Relaxed crystal structures

Ni3InPb2 (P6/mmm), relaxed in r2SCAN:
{"group": "P6/mmm", "cell": {"a": 5.361, "c": 4.399}, "sites": [["Ni", "3f", 0.5, 0, 0], ["In", "1a", 0, 0, 0], ["Pb", "2d", "1/3", "2/3", 0.5]]}

Ni3CdZn2 (P4/mmm), relaxed in r2SCAN:
{"group": "P4/mmm", "cell": {"a": 2.812, "c": 9.552}, "sites": [["Ni", "2g", 0, 0, 0.1953], ["Ni", "1b", 0, 0, 0.5], ["Zn", "2h", 0.5, 0.5, 0.3453], ["Cd", "1c", 0.5, 0.5, 0]]}

Ni2PdCd2Zn (P4/mmm), relaxed in r2SCAN:
{"group": "P4/mmm", "cell": {"a": 2.928, "c": 10.067}, "sites": [["Pd", "1a", 0, 0, 0], ["Cd", "2h", 0.5, 0.5, 0.1912], ["Ni", "2g", 0, 0, 0.3664], ["Zn", "1d", 0.5, 0.5, 0.5]]}

Ni3CdZn2 (P4/mmm), relaxed in r2SCAN:
{"group": "P4/mmm", "cell": {"a": 2.869, "c": 18.35}, "sites": [["Ni", "1a", 0, 0, 0], ["Cd", "2h", 0.5, 0.5, 0.0961], ["Ni", "2g", 0, 0, 0.1948], ["Zn", "2h", 0.5, 0.5, 0.2694], ["Ni", "2g", 0, 0, 0.3472], ["Zn", "2h", 0.5, 0.5, 0.4234], ["Ni", "1b", 0, 0, 0.5]]}

Ni3CdZn2 (R3m), relaxed in r2SCAN:
{"group": "R3m", "cell": {"a": 4.919, "c": 11.287}, "sites": [["Cd", "3a", 0, 0, 0], ["Zn", "3a", 0, 0, 0.2487], ["Zn", "3a", 0, 0, 0.6209], ["Ni", "9b", 0.4992, 0.5008, 0.1209]]}
